Relaxed surfaces of RuPAs (Pmn21)

Miller indices refer to the conventional cell with roughly a = 2.9 Å, b = 5.3 Å, c = 6.0 Å. A slab's termination, or an adsorbate's site, needn't be the most stable one. Unless it was free, the lattice is the bulk crystal's, which may come from another functional.

A (110) slab (10 As, 10 P and 10 Ru atoms), relaxed in r2SCAN:
30
Lattice="6.0484 0 0 0 6.05 0 0 0 25.6035" pbc="T T F"
As 3.801 3.271 7.302
P 5.2 0.276 7.378
Ru 3.113 5.564 7.728
Ru 5.996 2.386 7.76
As 0.781 4.715 7.921
P 2.192 1.666 7.992
P 5.226 1.798 9.796
As 3.782 4.752 9.846
Ru 3.027 1.1 10.175
Ru 0.028 3.944 10.287
As 0.754 0.239 10.623
P 2.197 3.214 10.69
As 3.784 0.169 12.379
P 5.247 3.229 12.362
Ru 3.044 2.509 12.765
Ru 0.02 5.384 12.839
As 0.759 1.674 13.225
P 2.223 4.664 13.242
P 5.221 4.68 14.914
As 3.778 1.604 14.98
Ru 3.052 3.949 15.316
Ru 0.003 0.743 15.429
P 2.202 0.046 15.808
As 0.758 3.141 15.758
P 5.216 0.178 17.612
As 3.805 3.178 17.682
Ru 2.972 5.508 17.844
Ru 0.089 2.329 17.876
P 2.176 1.568 18.225
As 0.777 4.622 18.302

A (011) slab (8 As, 8 P and 8 Ru atoms), relaxed in r2SCAN with the first 10 atoms held:
24
Lattice="2.9466 0 0 0 8.0314 0 0 0 30.0394" pbc="T T F"
As 1.473 7.814 12.18
Ru 1.473 5.476 12.969
Ru 0 1.577 13.102
P 1.473 3.279 13.793
As 0 6.149 14.871
P 0 0.465 15.169
As 1.473 3.259 16.16
Ru 1.473 0.921 16.948
Ru 0 5.053 17.082
P 1.473 6.756 17.773
P 0 0.414 7.88
As 1.473 4.302 8.133
Ru 1.473 1.909 8.955
Ru 0 6.159 9.132
P 1.473 7.771 9.88
As 0 2.649 10.84
P 0 5.012 11.162
As 0 1.608 18.87
P 0 3.976 19.197
As 1.473 6.777 20.094
Ru 1.473 4.442 20.96
Ru 0 0.496 21.061
P 1.473 2.22 21.624
As 0 6.025 22.46

A (001) slab (6 As, 6 P and 6 Ru atoms), relaxed in r2SCAN with the first 8 atoms held:
18
Lattice="2.9466 0 0 0 5.284 0 0 0 31.1128" pbc="T T F"
As 0 3.107 11.806
P 1.473 0.408 13.258
Ru 0 4.052 14.086
As 1.473 2.177 14.83
P 0 4.876 16.283
Ru 1.473 1.232 17.11
As 0 3.107 17.854
P 1.473 0.408 19.307
P 1.473 0.413 7.223
Ru 0 4.125 8.162
As 1.473 2.187 8.762
P 0 4.889 10.236
Ru 1.473 1.24 11.064
Ru 0 4.062 20.124
As 1.473 2.197 20.872
P 0 4.897 22.342
Ru 1.473 1.32 23.015
As 0 3.156 23.985

A (100) slab (20 As, 20 P and 20 Ru atoms), relaxed in r2SCAN:
60
Lattice="6.0484 0 0 0 10.5679 0 0 0 29.1532" pbc="T T F"
As 0.75 8.39 7.189
Ru 3.027 9.34 7.277
P 5.192 10.076 7.308
P 2.215 0.374 8.637
As 3.782 7.498 8.577
Ru 6.012 1.106 8.754
As 3.841 2.155 8.765
Ru 0.087 6.651 8.79
P 2.133 5.786 8.871
As 0.744 3.084 10.011
Ru 3.035 4.06 10.1
P 5.254 4.889 10.057
As 0.759 8.415 10.212
Ru 3.044 9.346 10.199
P 5.224 10.161 10.215
P 2.228 0.419 11.649
As 3.812 2.183 11.626
P 2.176 5.682 11.637
Ru 6.041 6.491 11.645
As 3.763 7.451 11.626
Ru 0.038 1.243 11.652
As 0.764 3.109 13.075
Ru 3.045 4.05 13.072
P 5.242 4.866 13.096
As 0.758 8.384 13.112
Ru 3.044 9.338 13.118
P 5.248 10.161 13.111
P 2.212 0.405 14.579
Ru 0.018 1.229 14.578
As 3.789 2.177 14.588
P 2.212 5.689 14.574
Ru 0.018 6.513 14.575
As 3.789 7.461 14.565
As 0.758 3.1 16.041
Ru 3.044 4.054 16.035
P 5.248 4.877 16.042
As 0.764 8.393 16.078
Ru 3.045 9.334 16.081
P 5.242 10.15 16.057
P 2.176 0.398 17.516
Ru 6.041 1.208 17.508
As 3.763 2.167 17.527
P 2.228 5.703 17.504
Ru 0.038 6.526 17.502
As 3.812 7.467 17.528
As 0.759 3.131 18.942
P 5.224 4.878 18.938
Ru 3.044 4.062 18.954
As 0.744 8.368 19.142
Ru 3.035 9.344 19.053
P 5.254 10.173 19.096
P 2.133 0.502 20.282
Ru 0.087 1.367 20.364
Ru 6.012 6.39 20.399
As 3.841 7.439 20.388
P 2.215 5.658 20.516
As 3.782 2.214 20.577
P 5.192 4.792 21.845
Ru 3.027 4.056 21.876
As 0.75 3.106 21.964
